Relaxed structures: R-3 MgTiO3(0001) on Fm-3m MgS(100)

3 cells of MgTiO3(0001) on 5 of MgS(100), with [1-210] along [001]; the film is strained by +2.7% and −1.2% in the plane and −0.3% along its normal. The learned potential PET-MAD placed the film on the substrate, for up to three pairs of terminations. DFT then relaxed up to 6 Å on each side of the interface, with the rest of the substrate held and the rest of the film rigid, and the same atoms of each slab alone.

The interface (59 Mg, 72 O, 35 S and 24 Ti atoms), relaxed in r2SCAN+rVV10:
190
Lattice="3.6629 3.6629 0 -10.9889 7.3259 0 0 0 48" pbc="T T F"
S -1.833 1.828 6.652
S -5.496 5.491 6.652
S -1.833 5.491 6.652
S -9.159 9.153 6.652
S -5.496 9.153 6.652
Mg -3.666 3.662 6.836
Mg -0.003 3.662 6.836
Mg 3.66 3.662 6.836
Mg -7.329 7.325 6.836
Mg -3.666 7.325 6.836
Mg -1.832 1.83 9.264
Mg 1.831 1.831 9.264
S -3.664 3.66 9.343
S -0.001 3.66 9.343
Mg -5.495 5.494 9.264
Mg -1.832 5.494 9.264
S -7.327 7.323 9.343
S -3.664 7.323 9.343
Mg -5.495 9.156 9.264
S -7.327 10.986 9.343
Mg 0 0 11.907
S -1.831 1.831 11.907
S 1.831 1.832 11.907
Mg -3.663 3.663 11.907
Mg 0 3.663 11.907
S -5.494 5.494 11.907
S -1.832 5.494 11.907
Mg -7.326 7.326 11.907
Mg -3.663 7.326 11.907
S -5.494 9.157 11.907
S 0 0 14.497
Mg -1.831 1.831 14.497
Mg 1.831 1.831 14.497
S -3.663 3.663 14.497
S 0 3.663 14.497
Mg -5.494 5.494 14.497
Mg -1.832 5.494 14.497
S -7.326 7.326 14.497
S -3.663 7.326 14.497
Mg -5.494 9.157 14.497
Mg 0 0 17.087
S -1.831 1.831 17.087
S 1.831 1.832 17.087
Mg -3.663 3.663 17.087
Mg 0 3.663 17.087
S -5.494 5.494 17.087
S -1.832 5.494 17.087
Mg -7.326 7.326 17.087
Mg -3.663 7.326 17.087
S -5.494 9.157 17.087
Mg -1.805 1.939 19.641
S 0.07 3.703 19.593
S -7.346 7.274 19.643
S 0.026 0.052 19.672
S -3.667 3.65 19.705
Mg -5.495 5.396 19.702
Mg -1.882 5.524 19.747
Mg -5.525 9.103 19.693
Mg -9.096 9.181 19.668
S -3.733 7.293 19.761
Mg 0.203 3.798 21.978
Mg -7.407 7.176 22.082
Mg 0.054 0.215 22.197
S -1.709 1.984 22.291
S -5.656 5.351 22.346
S -1.776 5.396 22.297
S -5.644 9.134 22.329
S -9.05 9.234 22.272
Mg -3.753 3.632 22.661
Mg -3.844 7.068 22.708
Mg -7.193 9.267 24.468
Mg -1.177 3.17 24.584
O -3.97 4.029 24.807
Mg -5.827 4.583 24.835
O -3.564 6.877 24.799
O 3.409 3.787 24.99
O 0.638 2.804 25.141
O -2.455 1.913 25.216
O -1.367 4.988 25.227
O -6.38 6.378 25.177
O -8.543 8.057 25.16
O -5.463 8.902 25.26
Ti -3.032 5.351 25.814
Ti 1.824 4.002 25.915
Ti -8.03 6.506 26.009
Ti 0.961 1.254 26.382
Ti -0.19 6.076 26.46
Ti -5.23 7.397 26.454
O -1.944 6.502 27.149
O -4.568 5.742 27.151
O -0.695 1.439 27.27
O 2.054 2.536 27.285
O -2.813 3.804 27.257
O -9.469 7.024 27.346
O -4.016 8.635 27.308
O 0.292 4.574 27.388
O -6.796 7.592 27.385
Mg -1.066 3.252 28.188
Mg -5.929 4.521 28.206
Mg -7.174 9.407 28.213
Mg -3.121 5.322 28.734
Mg 1.751 4.097 28.805
Mg -8.02 6.542 28.836
O -2.252 2.254 29.685
O 0.387 2.816 29.68
O 3.513 3.591 29.695
O -4.497 4.037 29.68
O -1.371 4.812 29.695
O -6.255 6.033 29.695
O -3.473 7.138 29.685
O -8.357 8.359 29.685
O -5.718 8.921 29.68
Ti 0.962 1.236 30.489
Ti -0.259 6.12 30.489
Ti -5.143 7.341 30.489
Ti -1.088 3.309 31.099
Ti -5.972 4.53 31.099
Ti -7.193 9.414 31.099
O -0.514 1.731 31.91
O 2.126 2.29 31.903
O -2.758 3.511 31.903
O 0.022 4.618 31.893
O -4.861 5.839 31.893
O -1.735 6.615 31.91
O -9.745 7.06 31.893
O -6.619 7.836 31.91
O -3.979 8.395 31.903
Mg 1.782 4.104 32.784
Mg -3.102 5.325 32.784
Mg -7.986 6.546 32.784
Mg 0.939 1.255 33.393
Mg -0.282 6.139 33.393
Mg -5.165 7.36 33.393
O -2.185 1.963 34.283
O 0.597 3.068 34.273
O 3.236 3.629 34.268
O -4.287 4.289 34.273
O -1.648 4.851 34.268
O -6.532 6.072 34.268
O -3.406 6.847 34.283
O -8.29 8.068 34.283
O -5.508 9.173 34.273
Ti -1.073 3.271 35.077
Ti -5.956 4.492 35.077
Ti -7.177 9.376 35.077
Ti 1.761 4.123 35.687
Ti -3.123 5.344 35.687
Ti -8.007 6.565 35.687
O -0.791 1.769 36.481
O 2.335 2.545 36.498
O -2.549 3.766 36.498
O 0.091 4.325 36.491
O -7.433 4.987 36.498
O -4.793 5.546 36.491
O -2.013 6.653 36.481
O -9.677 6.767 36.491
O -6.896 7.874 36.481
Mg 0.968 1.257 37.399
Mg -0.253 6.141 37.399
Mg -5.137 7.362 37.399
Mg -1.101 3.299 37.954
Mg -5.984 4.519 37.954
Mg -7.205 9.403 37.954
O -0.234 0.178 38.911
O -2.446 2.028 38.88
O 0.641 2.818 38.902
O -4.243 4.039 38.902
O -1.455 5.062 38.911
O -6.339 6.283 38.911
O -3.667 6.912 38.88
O -8.551 8.133 38.88
O -5.464 8.923 38.902
Ti 1.764 4.11 39.755
Ti -3.12 5.331 39.755
Ti -8.004 6.552 39.755
Ti 0.944 1.293 40.27
Ti -0.277 6.177 40.27
Ti -5.161 7.398 40.27
O -0.694 1.507 41.075
O 2.002 2.573 41.08
O -2.882 3.794 41.08
O 0.307 4.635 41.084
O -4.577 5.856 41.084
O -1.915 6.391 41.075
O -9.461 7.077 41.084
O -6.799 7.612 41.075
O -4.103 8.678 41.08
Mg -1.063 3.351 41.377
Mg -5.947 4.572 41.377
Mg -7.168 9.456 41.377

The strained slab of R-3 MgTiO3(0001) alone (24 Mg, 72 O and 24 Ti atoms), relaxed in r2SCAN+rVV10:
120
Lattice="3.6629 3.6629 0 -10.9889 7.3259 0 0 0 30.24" pbc="T T F"
Mg -1.098 3.226 6.879
Mg -5.982 4.447 6.879
Mg -7.203 9.331 6.879
O -0.249 0.182 7.131
O -2.466 1.938 7.12
O 0.72 2.782 7.124
O -4.164 4.003 7.124
O -1.47 5.066 7.131
O -6.354 6.287 7.131
O -3.687 6.822 7.12
O -8.571 8.043 7.12
O -5.385 8.886 7.124
Ti 1.777 4.06 7.94
Ti -3.107 5.281 7.94
Ti -7.991 6.502 7.94
Ti 0.957 1.243 8.437
Ti -0.264 6.127 8.437
Ti -5.148 7.348 8.437
O -0.705 1.515 9.293
O 2.085 2.535 9.302
O -2.799 3.756 9.302
O 0.288 4.547 9.326
O -4.596 5.768 9.326
O -1.926 6.399 9.293
O -9.48 6.989 9.326
O -6.81 7.62 9.293
O -4.02 8.64 9.302
Mg -1.06 3.276 10.254
Mg -5.944 4.497 10.254
Mg -7.165 9.381 10.254
Mg 1.755 4.097 10.815
Mg -3.129 5.318 10.815
Mg -8.013 6.539 10.815
O -2.251 2.249 11.718
O 0.388 2.811 11.713
O 3.514 3.586 11.728
O -4.496 4.032 11.713
O -1.37 4.807 11.728
O -6.254 6.028 11.728
O -3.472 7.133 11.718
O -8.356 8.354 11.718
O -5.717 8.916 11.713
Ti 0.964 1.231 12.522
Ti -0.257 6.115 12.522
Ti -5.141 7.336 12.522
Ti -1.087 3.304 13.133
Ti -5.971 4.525 13.133
Ti -7.192 9.409 13.133
O -0.513 1.726 13.943
O 2.127 2.285 13.936
O -2.757 3.506 13.936
O 0.024 4.614 13.926
O -4.86 5.835 13.926
O -1.734 6.61 13.943
O -9.744 7.055 13.926
O -6.617 7.831 13.943
O -3.978 8.39 13.936
Mg 1.783 4.099 14.817
Mg -3.101 5.32 14.817
Mg -7.984 6.541 14.817
Mg 0.941 1.25 15.426
Mg -0.28 6.134 15.426
Mg -5.164 7.355 15.426
O -2.184 1.958 16.316
O 0.598 3.063 16.306
O 3.237 3.625 16.301
O -4.286 4.284 16.306
O -1.647 4.846 16.301
O -6.531 6.067 16.301
O -3.405 6.842 16.316
O -8.289 8.063 16.316
O -5.507 9.168 16.306
Ti -1.071 3.266 17.11
Ti -5.955 4.487 17.11
Ti -7.176 9.371 17.11
Ti 1.762 4.118 17.721
Ti -3.122 5.339 17.721
Ti -8.006 6.56 17.721
O -0.79 1.764 18.514
O 2.336 2.54 18.531
O -2.547 3.761 18.531
O 0.092 4.32 18.524
O -7.431 4.982 18.531
O -4.792 5.541 18.524
O -2.011 6.649 18.514
O -9.675 6.762 18.524
O -6.895 7.869 18.514
Mg 0.969 1.252 19.432
Mg -0.252 6.136 19.432
Mg -5.136 7.357 19.432
Mg -1.099 3.294 19.987
Mg -5.983 4.515 19.987
Mg -7.204 9.399 19.987
O -0.233 0.173 20.944
O -2.445 2.023 20.913
O 0.642 2.813 20.935
O -4.242 4.035 20.935
O -1.454 5.057 20.944
O -6.338 6.278 20.944
O -3.666 6.907 20.913
O -8.55 8.128 20.913
O -5.463 8.918 20.935
Ti 1.765 4.105 21.788
Ti -3.119 5.326 21.788
Ti -8.003 6.547 21.788
Ti 0.945 1.288 22.303
Ti -0.276 6.172 22.303
Ti -5.16 7.393 22.303
O -0.693 1.502 23.109
O 2.003 2.568 23.113
O -2.881 3.789 23.113
O 0.308 4.63 23.117
O -4.576 5.851 23.117
O -1.914 6.386 23.109
O -9.46 7.072 23.117
O -6.798 7.607 23.109
O -4.102 8.673 23.113
Mg -1.062 3.346 23.41
Mg -5.946 4.567 23.41
Mg -7.167 9.451 23.41
